Relaxed structures from a DFT study of these cases:
- a 2-atom W cluster on α-cristobalite SiO2(101) with 4.9 Si-CH3 per nm²
- a single W adatom on α-cristobalite SiO2(101) with 4.9 Si-CH3 per nm²
- a 3-atom W cluster on α-cristobalite SiO2(101) with 4.9 Si-CH3 per nm²
- a 4-atom W cluster on α-cristobalite SiO2(101) with 4.9 Si-CH3 per nm²
- a 5-atom W cluster on α-cristobalite SiO2(101) with 4.9 Si-CH3 per nm²
- a 6-atom W cluster on α-cristobalite SiO2(101) with 4.9 Si-CH3 per nm²

They can include metastable forms and reference structures, such as a clean host or a free molecule. Learned potentials proposed many of the starting structures, and made any amorphous part.

A slab (C8H32O56Si32W2), relaxed in r2SCAN+rVV10 with the first 40 atoms held:
130
Lattice="12.8567 0 0 -2.0524 12.6918 0 0 0 27.8" pbc="T T F"
H 7.08 2.814 2
H 3.353 5.987 2
H -0.375 9.16 2
H 8.755 12.333 2
H 1.73 0.184 2.474
H 10.859 3.357 2.474
H 7.132 6.53 2.474
H 3.405 9.703 2.474
O 5.86 1.102 3.332
O 2.133 4.275 3.332
O 11.262 7.448 3.332
O 7.535 10.621 3.332
Si 6.589 2.542 3.355
Si 2.862 5.715 3.355
Si -0.866 8.888 3.355
Si 8.264 12.061 3.355
Si 2.254 0.294 3.843
O 9.266 0.518 3.774
Si 11.383 3.467 3.843
O 5.539 3.691 3.774
Si 7.656 6.64 3.843
O 1.812 6.864 3.774
Si 3.929 9.813 3.843
O 10.942 10.037 3.774
O 0 2.816 3.898
O 9.129 5.989 3.898
O 5.402 9.162 3.898
O 1.675 12.335 3.898
Si 5.232 0.017 4.345
O 2.383 1.84 4.29
Si 1.505 3.19 4.345
O 11.512 5.013 4.29
Si 10.634 6.363 4.345
O 7.785 8.186 4.29
Si 6.907 9.536 4.345
O 4.058 11.359 4.29
O 7.806 2.577 4.414
O 4.078 5.75 4.414
O 0.351 8.923 4.414
O 9.48 12.096 4.414
Si 9.102 1.72 4.842
Si 5.376 4.894 4.844
Si 1.649 8.067 4.839
Si 10.778 11.238 4.847
O 10.408 2.671 4.864
O 6.68 5.848 4.863
O 2.954 9.018 4.864
O -0.775 12.191 4.866
O 5.282 0.664 5.829
O 1.546 3.791 5.844
O 10.689 6.975 5.843
O 6.928 10.159 5.832
O 8.889 1.125 6.322
O 5.172 4.309 6.33
O 1.424 7.481 6.321
O 10.59 10.637 6.341
Si 4.733 0.38 7.318
Si 1.01 3.545 7.345
Si 10.159 6.723 7.344
Si 6.43 9.919 7.344
O 1.928 11.64 7.274
O 0.247 2.123 7.41
O 9.409 5.3 7.398
O 5.716 8.48 7.455
O -0.01 4.736 7.73
O 9.121 7.896 7.736
O 10.987 0.599 7.837
Si 9.528 1.289 7.795
O 3.694 1.531 7.767
O 7.284 3.797 7.837
Si 5.814 4.462 7.804
O 3.559 6.971 7.781
Si 2.092 7.642 7.78
Si -1.632 10.802 7.814
O 5.39 11.073 7.764
O -0.159 10.14 7.91
O 9.698 2.84 8.217
O 2.253 9.196 8.205
O 5.952 6.01 8.256
O 7.705 10.023 8.338
Si 1.368 10.552 8.338
O -1.526 12.345 8.258
O 5.932 0.391 8.406
Si 12.466 0.995 8.385
O 2.229 3.587 8.409
Si 8.774 4.168 8.372
O 11.378 6.778 8.422
Si 5.026 7.341 8.383
O 8.544 0.562 8.844
O 4.846 3.692 8.837
O 1.124 6.896 8.836
Si 8.919 9.072 8.835
Si 3.539 2.732 8.857
Si -0.163 5.9 8.853
O 10.305 9.964 8.88
Si 5.208 12.262 8.859
C 1.415 11.235 10.045
C 12.378 1.529 10.145
C 8.706 4.711 10.132
C 4.836 7.868 10.142
H 3.945 8.492 10.24
H 2.322 11.818 10.219
H 0.56 11.896 10.199
H 11.524 2.192 10.293
H 7.888 5.419 10.274
H 7.684 7.719 10.416
H 0.415 2.061 10.471
C -0.321 5.212 10.547
H 9.626 5.195 10.464
H 5.683 8.437 10.524
C 8.538 8.395 10.496
C 3.355 2.124 10.583
H 11.739 4.471 10.618
W -0.926 8.925 10.639
C 5.06 11.608 10.572
H 2.536 1.416 10.698
H 4.303 10.829 10.662
H 12.245 0.658 10.792
H 8.52 3.852 10.781
H 0.619 4.73 10.827
H 4.696 6.994 10.782
H 1.355 10.45 10.808
H 4.274 1.629 10.906
H 9.379 7.837 10.92
H 6.019 11.183 10.876
H 8.293 9.19 11.204
H 3.176 2.965 11.257
H -0.518 6.014 11.266
H 4.814 12.406 11.276
W -0.989 9.044 12.758

A slab (C8H32O56Si32W2), relaxed in r2SCAN+rVV10 with the first 40 atoms held:
130
Lattice="12.8567 0 0 -2.0524 12.6918 0 0 0 27.8" pbc="T T F"
H 7.08 2.814 2
H 3.353 5.987 2
H -0.375 9.16 2
H 8.755 12.333 2
H 1.73 0.184 2.474
H 10.859 3.357 2.474
H 7.132 6.53 2.474
H 3.405 9.703 2.474
O 5.86 1.102 3.332
O 2.133 4.275 3.332
O 11.262 7.448 3.332
O 7.535 10.621 3.332
Si 6.589 2.542 3.355
Si 2.862 5.715 3.355
Si -0.866 8.888 3.355
Si 8.264 12.061 3.355
Si 2.254 0.294 3.843
O 9.266 0.518 3.774
Si 11.383 3.467 3.843
O 5.539 3.691 3.774
Si 7.656 6.64 3.843
O 1.812 6.864 3.774
Si 3.929 9.813 3.843
O 10.942 10.037 3.774
O 0 2.816 3.898
O 9.129 5.989 3.898
O 5.402 9.162 3.898
O 1.675 12.335 3.898
Si 5.232 0.017 4.345
O 2.383 1.84 4.29
Si 1.505 3.19 4.345
O 11.512 5.013 4.29
Si 10.634 6.363 4.345
O 7.785 8.186 4.29
Si 6.907 9.536 4.345
O 4.058 11.359 4.29
O 7.806 2.577 4.414
O 4.078 5.75 4.414
O 0.351 8.923 4.414
O 9.48 12.096 4.414
Si 9.102 1.721 4.842
Si 5.376 4.894 4.843
Si 1.649 8.067 4.839
Si 10.779 11.238 4.847
O 10.408 2.672 4.864
O 6.681 5.848 4.863
O 2.955 9.017 4.864
O -0.775 12.193 4.866
O 5.277 0.661 5.829
O 1.544 3.791 5.843
O 10.686 6.974 5.844
O 6.928 10.16 5.832
O 8.887 1.125 6.322
O 5.171 4.309 6.329
O 1.423 7.482 6.321
O 10.601 10.637 6.342
Si 4.723 0.381 7.318
Si 1.003 3.546 7.342
Si 10.15 6.721 7.344
Si 6.416 9.918 7.339
O 1.912 11.644 7.281
O 0.237 2.127 7.405
O 9.399 5.3 7.396
O 5.698 8.479 7.439
O -0.018 4.738 7.723
O 9.114 7.897 7.735
O 10.982 0.599 7.84
Si 9.523 1.289 7.796
O 3.689 1.537 7.763
O 7.276 3.795 7.844
Si 5.808 4.463 7.805
O 3.55 6.967 7.79
Si 2.086 7.644 7.783
Si -1.634 10.809 7.82
O 5.377 11.075 7.757
O -0.165 10.143 7.95
O 9.69 2.84 8.218
O 2.249 9.198 8.206
O 5.948 6.013 8.251
O 7.682 10.013 8.344
O -1.528 12.353 8.257
O 5.924 0.394 8.403
Si 12.46 1 8.385
O 2.218 3.588 8.409
Si 8.767 4.168 8.374
O 11.366 6.775 8.427
Si 5.02 7.343 8.379
Si 1.369 10.555 8.357
O 8.536 0.559 8.841
O 4.834 3.7 8.838
O 1.113 6.898 8.834
Si 8.907 9.073 8.832
Si 3.53 2.735 8.856
Si -0.169 5.897 8.851
O 10.285 9.976 8.874
Si 5.199 12.261 8.855
C 12.376 1.534 10.145
C 8.704 4.713 10.133
C 4.845 7.879 10.136
C 1.465 11.247 10.061
H 3.965 8.518 10.235
H 2.299 11.944 10.16
H 11.532 2.211 10.291
H 7.874 5.407 10.279
H 0.546 11.788 10.296
H 7.715 7.699 10.433
H 0.421 2.05 10.475
C -0.323 5.204 10.543
H 9.616 5.215 10.458
H 5.703 8.435 10.513
C 8.549 8.4 10.501
C 3.344 2.122 10.58
H 11.727 4.475 10.619
W -0.973 8.87 10.591
C 5.049 11.608 10.567
H 2.552 1.381 10.68
H 4.28 10.842 10.66
H 12.227 0.664 10.789
H 8.537 3.854 10.787
H 0.612 4.707 10.812
H 4.693 7.009 10.78
H 1.566 10.46 10.812
H 4.276 1.664 10.918
H 9.405 7.869 10.935
H 6.003 11.169 10.868
H 8.284 9.196 11.2
H 3.121 2.955 11.251
H -0.501 6.007 11.267
H 4.818 12.41 11.272
W -0.854 9.129 12.695

A slab (C8H32O56Si32W2), relaxed in r2SCAN+rVV10 with the first 40 atoms held:
130
Lattice="12.8567 0 0 -2.0524 12.6918 0 0 0 27.8" pbc="T T F"
H 7.08 2.814 2
H 3.353 5.987 2
H -0.375 9.16 2
H 8.755 12.333 2
H 1.73 0.184 2.474
H 10.859 3.357 2.474
H 7.132 6.53 2.474
H 3.405 9.703 2.474
O 5.86 1.102 3.332
O 2.133 4.275 3.332
O 11.262 7.448 3.332
O 7.535 10.621 3.332
Si 6.589 2.542 3.355
Si 2.862 5.715 3.355
Si -0.866 8.888 3.355
Si 8.264 12.061 3.355
Si 2.254 0.294 3.843
O 9.266 0.518 3.774
Si 11.383 3.467 3.843
O 5.539 3.691 3.774
Si 7.656 6.64 3.843
O 1.812 6.864 3.774
Si 3.929 9.813 3.843
O 10.942 10.037 3.774
O 0 2.816 3.898
O 9.129 5.989 3.898
O 5.402 9.162 3.898
O 1.675 12.335 3.898
Si 5.232 0.017 4.345
O 2.383 1.84 4.29
Si 1.505 3.19 4.345
O 11.512 5.013 4.29
Si 10.634 6.363 4.345
O 7.785 8.186 4.29
Si 6.907 9.536 4.345
O 4.058 11.359 4.29
O 7.806 2.577 4.414
O 4.078 5.75 4.414
O 0.351 8.923 4.414
O 9.48 12.096 4.414
Si 9.103 1.719 4.841
Si 5.375 4.894 4.847
Si 1.649 8.066 4.841
Si 10.777 11.239 4.843
O 10.408 2.672 4.865
O 6.683 5.842 4.866
O 2.952 9.021 4.864
O -0.774 12.191 4.865
O 5.3 0.613 5.842
O 1.539 3.81 5.84
O 10.675 6.971 5.845
O 6.947 10.188 5.826
O 8.886 1.123 6.321
O 5.165 4.321 6.347
O 1.444 7.456 6.317
O 10.559 10.649 6.325
Si 4.744 0.38 7.334
Si 0.993 3.554 7.336
Si 10.139 6.717 7.347
O 5.672 8.455 7.278
Si 6.406 9.894 7.318
O 0.24 2.129 7.371
O 9.374 5.296 7.383
O 1.883 11.682 7.414
O 3.748 1.607 7.666
O 10.995 0.599 7.83
Si 9.531 1.278 7.791
Si 5.811 4.495 7.816
O -0.018 4.731 7.767
O 3.553 6.97 7.845
Si 2.087 7.64 7.787
O 9.112 7.892 7.755
O -0.197 10.118 7.831
Si -1.657 10.805 7.798
O 5.362 11.04 7.78
O 7.26 3.796 7.881
O 9.678 2.83 8.221
O 2.243 9.203 8.173
O -1.494 12.36 8.226
O 5.947 6.036 8.272
Si 5.042 7.395 8.34
O 5.941 0.407 8.422
Si 12.482 0.994 8.356
O 2.213 3.578 8.405
Si 8.768 4.168 8.378
O 11.345 6.748 8.427
O 7.615 9.922 8.393
Si 1.29 10.505 8.36
O 8.559 0.526 8.834
Si 3.52 2.723 8.812
O 1.103 6.917 8.838
O 10.223 10.064 8.846
O 4.828 3.724 8.884
Si -0.179 5.923 8.866
Si 8.93 9.081 8.851
Si 5.208 12.247 8.862
C 5.037 8.133 10.03
C 12.405 1.565 10.109
C 8.727 4.719 10.136
C 1.217 10.962 10.146
H 11.554 2.238 10.236
H 4.083 8.639 10.202
H 5.835 8.863 10.171
H 7.908 5.426 10.293
H 0.356 11.603 10.345
H 2.551 1.16 10.4
H 0.443 2.102 10.425
H 9.652 5.209 10.444
C 3.357 1.897 10.456
H 2.111 11.48 10.493
C -0.308 5.284 10.585
H 7.896 7.741 10.649
C 8.73 8.438 10.562
C 5.034 11.665 10.599
H 4.271 1.353 10.705
H 11.784 4.516 10.701
H 1.099 10.054 10.743
H 4.247 10.923 10.724
H 12.261 0.715 10.78
H 8.56 3.866 10.799
H 5.153 7.34 10.785
H 0.655 4.849 10.878
H 9.639 7.92 10.875
H 5.971 11.22 10.94
H 3.094 2.565 11.296
W 4.691 4.329 11.31
H -0.53 6.096 11.282
H 8.558 9.258 11.262
H 4.816 12.514 11.252
W 3.444 5.878 12.021

A slab (C8H32O56Si32W2), relaxed in r2SCAN+rVV10 with the first 40 atoms held:
130
Lattice="12.8567 0 0 -2.0524 12.6918 0 0 0 27.8" pbc="T T F"
H 7.08 2.814 2
H 3.353 5.987 2
H -0.375 9.16 2
H 8.755 12.333 2
H 1.73 0.184 2.474
H 10.859 3.357 2.474
H 7.132 6.53 2.474
H 3.405 9.703 2.474
O 5.86 1.102 3.332
O 2.133 4.275 3.332
O 11.262 7.448 3.332
O 7.535 10.621 3.332
Si 6.589 2.542 3.355
Si 2.862 5.715 3.355
Si -0.866 8.888 3.355
Si 8.264 12.061 3.355
Si 2.254 0.294 3.843
O 9.266 0.518 3.774
Si 11.383 3.467 3.843
O 5.539 3.691 3.774
Si 7.656 6.64 3.843
O 1.812 6.864 3.774
Si 3.929 9.813 3.843
O 10.942 10.037 3.774
O 0 2.816 3.898
O 9.129 5.989 3.898
O 5.402 9.162 3.898
O 1.675 12.335 3.898
Si 5.232 0.017 4.345
O 2.383 1.84 4.29
Si 1.505 3.19 4.345
O 11.512 5.013 4.29
Si 10.634 6.363 4.345
O 7.785 8.186 4.29
Si 6.907 9.536 4.345
O 4.058 11.359 4.29
O 7.806 2.577 4.414
O 4.078 5.75 4.414
O 0.351 8.923 4.414
O 9.48 12.096 4.414
Si 9.104 1.72 4.842
Si 5.375 4.893 4.843
Si 1.649 8.066 4.84
Si 10.777 11.24 4.846
O 10.407 2.675 4.864
O 6.681 5.845 4.864
O 2.954 9.019 4.865
O -0.772 12.188 4.866
O 5.274 0.623 5.846
O 1.545 3.842 5.827
O 10.702 6.96 5.842
O 6.941 10.156 5.84
O 8.901 1.112 6.319
O 5.157 4.304 6.325
O 1.431 7.469 6.32
O 10.565 10.665 6.346
Si 4.739 0.368 7.347
O 0.27 2.105 7.274
Si 1.003 3.545 7.317
Si 10.148 6.725 7.333
Si 6.4 9.9 7.337
O 9.34 5.334 7.41
O 5.651 8.472 7.375
O 1.923 11.637 7.386
O 9.151 7.95 7.669
O 11.008 0.625 7.849
Si 9.542 1.295 7.789
O 3.709 1.541 7.755
O 7.259 3.772 7.831
Si 5.798 4.457 7.799
O -0.042 4.688 7.783
O 3.544 6.947 7.824
Si 2.078 7.621 7.79
Si -1.642 10.839 7.812
O 5.385 11.073 7.77
O -0.193 10.14 7.874
O 9.696 2.857 8.179
O 5.959 6.011 8.232
O 2.222 9.172 8.224
Si 12.5 1.047 8.339
O -1.506 12.38 8.267
O 5.945 0.401 8.426
O 2.213 3.571 8.392
Si 8.745 4.161 8.361
O 11.347 6.752 8.419
Si 5.028 7.34 8.357
O 7.623 9.928 8.402
Si 1.313 10.511 8.379
O 8.558 0.569 8.839
Si 3.528 2.73 8.85
O 4.822 3.712 8.845
O 1.109 6.864 8.832
Si 8.925 9.068 8.813
Si -0.193 5.897 8.862
O 10.238 10.065 8.885
Si 5.224 12.267 8.867
C 12.503 1.794 10.025
C 8.673 4.631 10.144
C 4.943 7.916 10.108
C 1.262 11.055 10.139
H 11.55 2.297 10.205
H 0.444 2.526 10.156
H 4.086 8.582 10.228
H 7.797 5.252 10.342
H 0.428 11.744 10.299
H 7.918 7.545 10.416
H 5.832 8.463 10.424
H 9.555 5.179 10.477
C 8.756 8.245 10.458
H 2.176 11.562 10.453
H 2.497 1.386 10.647
C 3.328 2.087 10.561
C -0.372 5.324 10.601
C 5.094 11.634 10.589
H 11.679 4.603 10.734
H 9.651 7.661 10.685
H 4.333 10.863 10.707
H 12.638 1.006 10.784
H 8.585 3.729 10.753
H 4.803 7.069 10.784
H 1.11 10.195 10.795
H 4.239 1.573 10.876
H 0.555 4.858 10.941
H 6.059 11.21 10.887
H 3.151 2.908 11.26
H -0.566 6.181 11.251
H 8.544 8.923 11.303
W 10.189 10.673 11.292
H 4.866 12.449 11.279
W 8.984 12.244 12.025

A slab (C8H32O56Si32W2), relaxed in r2SCAN+rVV10 with the first 40 atoms held:
130
Lattice="12.8567 0 0 -2.0524 12.6918 0 0 0 27.8" pbc="T T F"
H 7.08 2.814 2
H 3.353 5.987 2
H -0.375 9.16 2
H 8.755 12.333 2
H 1.73 0.184 2.474
H 10.859 3.357 2.474
H 7.132 6.53 2.474
H 3.405 9.703 2.474
O 5.86 1.102 3.332
O 2.133 4.275 3.332
O 11.262 7.448 3.332
O 7.535 10.621 3.332
Si 6.589 2.542 3.355
Si 2.862 5.715 3.355
Si -0.866 8.888 3.355
Si 8.264 12.061 3.355
Si 2.254 0.294 3.843
O 9.266 0.518 3.774
Si 11.383 3.467 3.843
O 5.539 3.691 3.774
Si 7.656 6.64 3.843
O 1.812 6.864 3.774
Si 3.929 9.813 3.843
O 10.942 10.037 3.774
O 0 2.816 3.898
O 9.129 5.989 3.898
O 5.402 9.162 3.898
O 1.675 12.335 3.898
Si 5.232 0.017 4.345
O 2.383 1.84 4.29
Si 1.505 3.19 4.345
O 11.512 5.013 4.29
Si 10.634 6.363 4.345
O 7.785 8.186 4.29
Si 6.907 9.536 4.345
O 4.058 11.359 4.29
O 7.806 2.577 4.414
O 4.078 5.75 4.414
O 0.351 8.923 4.414
O 9.48 12.096 4.414
Si 9.103 1.72 4.841
Si 5.375 4.893 4.843
Si 1.649 8.065 4.84
Si 10.776 11.24 4.841
O 10.408 2.672 4.865
O 6.68 5.846 4.864
O 2.953 9.019 4.866
O -0.772 12.188 4.868
O 5.281 0.638 5.84
O 1.547 3.82 5.836
O 10.697 6.971 5.839
O 6.948 10.155 5.839
O 8.891 1.113 6.316
O 5.165 4.3 6.325
O 1.433 7.464 6.318
O 10.558 10.658 6.337
Si 4.761 0.364 7.344
O 0.292 2.095 7.332
Si 1.027 3.534 7.337
Si 10.175 6.732 7.345
O 9.38 5.332 7.415
O 5.721 8.467 7.422
Si 6.448 9.904 7.352
O 1.967 11.62 7.356
O 9.182 7.947 7.721
O 11.013 0.604 7.807
Si 9.55 1.289 7.779
O 3.715 1.512 7.779
O 7.289 3.77 7.809
Si 5.822 4.444 7.793
O -0.018 4.679 7.792
O 3.582 6.953 7.779
Si 2.107 7.605 7.778
O -0.165 10.14 7.818
Si -1.626 10.815 7.789
O 5.415 11.064 7.781
O 9.718 2.849 8.174
O 5.978 5.993 8.239
O 2.243 9.158 8.216
Si 12.488 1.019 8.35
Si 1.34 10.497 8.336
O -1.502 12.354 8.279
O 5.97 0.396 8.419
O 2.246 3.567 8.4
Si 8.771 4.159 8.355
O 11.396 6.76 8.406
Si 5.054 7.326 8.363
O 7.692 9.976 8.389
O 8.582 0.564 8.843
O 4.86 3.682 8.84
O 1.16 6.84 8.833
Si 3.554 2.717 8.861
Si -0.16 5.894 8.867
Si 8.959 9.078 8.859
O 10.292 10.058 8.901
Si 5.246 12.262 8.869
C 12.391 1.663 10.069
H 11.567 2.377 10.132
C 8.684 4.64 10.132
C 4.91 7.864 10.12
C 1.268 11.062 10.091
H 4.091 8.58 10.218
H 0.606 11.934 10.187
H 7.825 5.291 10.305
H 0.445 2.173 10.385
H 9.575 5.168 10.475
H 7.932 7.562 10.458
H 5.815 8.338 10.501
C 8.702 8.334 10.514
H 2.235 11.369 10.493
C 3.369 2.098 10.583
C -0.343 5.309 10.6
C 5.104 11.628 10.589
H 2.523 1.422 10.709
H 11.698 4.598 10.724
H 0.887 10.261 10.743
H 4.364 10.834 10.686
H 12.192 0.856 10.787
H 8.557 3.75 10.752
H 4.68 7.008 10.759
H 4.273 1.563 10.884
H 0.579 4.821 10.925
H 9.624 7.871 10.873
H 6.07 11.226 10.905
W -1.638 10.994 11.039
H 8.411 9.086 11.249
H 3.234 2.933 11.275
H -0.523 6.158 11.264
H 4.839 12.431 11.281
W 10.452 11.016 13.009

A slab (C8H32O56Si32W2), relaxed in r2SCAN+rVV10 with the first 40 atoms held:
130
Lattice="12.8567 0 0 -2.0524 12.6918 0 0 0 27.8" pbc="T T F"
H 7.08 2.814 2
H 3.353 5.987 2
H -0.375 9.16 2
H 8.755 12.333 2
H 1.73 0.184 2.474
H 10.859 3.357 2.474
H 7.132 6.53 2.474
H 3.405 9.703 2.474
O 5.86 1.102 3.332
O 2.133 4.275 3.332
O 11.262 7.448 3.332
O 7.535 10.621 3.332
Si 6.589 2.542 3.355
Si 2.862 5.715 3.355
Si -0.866 8.888 3.355
Si 8.264 12.061 3.355
Si 2.254 0.294 3.843
O 9.266 0.518 3.774
Si 11.383 3.467 3.843
O 5.539 3.691 3.774
Si 7.656 6.64 3.843
O 1.812 6.864 3.774
Si 3.929 9.813 3.843
O 10.942 10.037 3.774
O 0 2.816 3.898
O 9.129 5.989 3.898
O 5.402 9.162 3.898
O 1.675 12.335 3.898
Si 5.232 0.017 4.345
O 2.383 1.84 4.29
Si 1.505 3.19 4.345
O 11.512 5.013 4.29
Si 10.634 6.363 4.345
O 7.785 8.186 4.29
Si 6.907 9.536 4.345
O 4.058 11.359 4.29
O 7.806 2.577 4.414
O 4.078 5.75 4.414
O 0.351 8.923 4.414
O 9.48 12.096 4.414
Si 9.103 1.719 4.841
Si 5.374 4.894 4.841
Si 1.648 8.066 4.841
Si 10.777 11.239 4.843
O 10.408 2.673 4.866
O 6.682 5.842 4.869
O 2.953 9.019 4.864
O -0.774 12.192 4.864
O 5.293 0.626 5.839
O 1.547 3.809 5.839
O 10.682 6.986 5.839
O 6.948 10.164 5.837
O 8.889 1.117 6.319
O 5.154 4.31 6.335
O 1.44 7.46 6.318
O 10.568 10.646 6.325
Si 4.772 0.385 7.346
O 9.418 5.273 7.348
Si 10.159 6.709 7.341
O 5.687 8.445 7.337
Si 6.427 9.881 7.339
O 0.319 2.118 7.417
Si 1.044 3.556 7.35
O 1.928 11.675 7.412
O 3.778 1.598 7.726
O 11.036 0.607 7.782
Si 9.561 1.26 7.779
O 7.288 3.791 7.814
Si 5.828 4.467 7.785
O 0.009 4.715 7.779
O 3.557 6.947 7.819
Si 2.094 7.633 7.783
O 9.113 7.856 7.778
O -0.164 10.116 7.809
Si -1.632 10.789 7.793
O 5.386 11.028 7.792
O 9.698 2.814 8.215
O 2.262 9.192 8.18
O -1.478 12.338 8.239
Si 8.792 4.152 8.332
O 5.956 6.009 8.269
O 5.994 0.415 8.406
Si 12.509 0.981 8.362
O 2.287 3.627 8.389
O 11.368 6.74 8.416
Si 5.034 7.362 8.353
O 7.647 9.911 8.402
Si 1.318 10.505 8.355
O 8.614 0.496 8.834
O 1.122 6.906 8.842
O 10.262 10.025 8.837
Si 3.556 2.733 8.86
O 4.887 3.715 8.899
Si -0.161 5.913 8.867
Si 8.956 9.061 8.861
Si 5.242 12.242 8.868
C 12.373 1.526 10.119
C 8.714 4.723 10.084
C 4.948 7.996 10.078
C 1.231 10.996 10.131
H 11.537 2.22 10.223
H 8.054 5.599 10.17
H 4.105 8.687 10.157
H 0.367 11.642 10.3
H 5.849 8.528 10.381
H 2.527 1.23 10.472
H 0.414 2.028 10.482
C 3.301 1.998 10.52
H 9.678 5.031 10.492
H 2.118 11.535 10.466
C -0.309 5.277 10.586
C 8.774 8.444 10.585
C 5.055 11.657 10.601
H 8.325 3.927 10.736
H 11.797 4.494 10.682
H 7.926 7.771 10.716
H 4.246 10.937 10.719
H 12.176 0.67 10.768
H 4.779 7.184 10.8
H 1.113 10.11 10.758
H 4.223 1.533 10.877
H 0.652 4.86 10.898
H 9.677 7.906 10.882
H 5.979 11.18 10.934
W 5.821 4.688 11.034
H 3.017 2.755 11.252
H -0.56 6.082 11.28
H 8.646 9.28 11.276
H 4.859 12.504 11.263
W 5.165 4.59 13.04

A slab (C8H32O56Si32W2), relaxed in PBEsol with the first 40 atoms held:
130
Lattice="12.8567 0 0 -2.0524 12.6918 0 0 0 27.8" pbc="T T F"
H 7.08 2.814 2
H 3.353 5.987 2
H -0.375 9.16 2
H 8.755 12.333 2
H 1.73 0.184 2.474
H 10.859 3.357 2.474
H 7.132 6.53 2.474
H 3.405 9.703 2.474
O 5.86 1.102 3.332
O 2.133 4.275 3.332
O 11.262 7.448 3.332
O 7.535 10.621 3.332
Si 6.589 2.542 3.355
Si 2.862 5.715 3.355
Si -0.866 8.888 3.355
Si 8.264 12.061 3.355
Si 2.254 0.294 3.843
O 9.266 0.518 3.774
Si 11.383 3.467 3.843
O 5.539 3.691 3.774
Si 7.656 6.64 3.843
O 1.812 6.864 3.774
Si 3.929 9.813 3.843
O 10.942 10.037 3.774
O 0 2.816 3.898
O 9.129 5.989 3.898
O 5.402 9.162 3.898
O 1.675 12.335 3.898
Si 5.232 0.017 4.345
O 2.383 1.84 4.29
Si 1.505 3.19 4.345
O 11.512 5.013 4.29
Si 10.634 6.363 4.345
O 7.785 8.186 4.29
Si 6.907 9.536 4.345
O 4.058 11.359 4.29
O 7.806 2.577 4.414
O 4.078 5.75 4.414
O 0.351 8.923 4.414
O 9.48 12.096 4.414
Si 9.106 1.719 4.854
O 10.414 2.675 4.881
Si 5.378 4.892 4.855
O 6.687 5.848 4.881
Si 1.652 8.065 4.853
O 2.96 9.02 4.882
Si 10.78 11.239 4.855
O -0.766 12.19 4.884
O 1.549 3.82 5.845
O 5.274 0.618 5.857
O 10.691 6.96 5.855
O 6.942 10.142 5.857
O 8.898 1.12 6.342
O 5.16 4.309 6.348
O 1.431 7.474 6.343
O 10.567 10.658 6.358
O 0.243 2.116 7.34
Si 1.003 3.546 7.347
Si 4.742 0.376 7.37
O 9.332 5.325 7.43
Si 10.139 6.721 7.358
O 5.63 8.474 7.415
Si 6.397 9.896 7.363
O 1.918 11.645 7.427
O 9.131 7.944 7.714
Si 9.54 1.298 7.822
O 3.71 1.559 7.769
Si 5.797 4.464 7.832
O -0.035 4.718 7.779
Si 2.077 7.629 7.822
Si -1.624 10.841 7.824
O 5.388 11.085 7.787
O 11.002 0.603 7.88
O 7.256 3.76 7.877
O 3.536 6.925 7.868
O -0.18 10.123 7.895
O 9.71 2.86 8.235
O 5.973 6.019 8.277
O 2.251 9.182 8.264
O -1.484 12.383 8.286
Si 12.489 1.035 8.398
O 2.202 3.578 8.444
Si 8.745 4.164 8.41
Si 5.018 7.339 8.412
O 7.614 9.926 8.449
Si 1.319 10.513 8.428
O 5.946 0.416 8.461
O 11.334 6.757 8.46
O 8.559 0.578 8.886
Si 3.528 2.732 8.89
O 4.816 3.732 8.891
Si -0.195 5.901 8.892
O 1.096 6.895 8.881
Si 8.926 9.073 8.864
O 10.255 10.062 8.904
Si 5.223 12.267 8.906
C 12.482 1.68 10.126
C 8.675 4.655 10.189
C 4.927 7.899 10.169
C 1.254 11.031 10.199
H 11.526 2.185 10.342
H 0.448 2.385 10.323
H 7.878 5.398 10.349
H 4.096 8.614 10.28
H 0.414 11.726 10.369
H 9.623 5.082 10.548
C 8.81 8.267 10.536
H 5.844 8.403 10.511
H 2.18 11.526 10.528
C 3.348 2.081 10.605
C -0.36 5.281 10.62
H 7.849 7.725 10.579
C 5.086 11.635 10.631
H 2.506 1.38 10.703
H 11.702 4.53 10.726
H 9.607 7.516 10.653
H 4.337 10.838 10.739
H 12.596 0.807 10.82
H 8.443 3.771 10.803
H 4.729 7.044 10.833
H 1.092 10.149 10.84
H 4.269 1.555 10.899
H 0.587 4.819 10.94
H 6.068 11.237 10.946
H 3.191 2.908 11.315
H -0.573 6.116 11.307
W 10.119 10.377 11.277
H 4.825 12.454 11.319
H 8.741 8.889 11.503
W 9.168 11.961 12.131
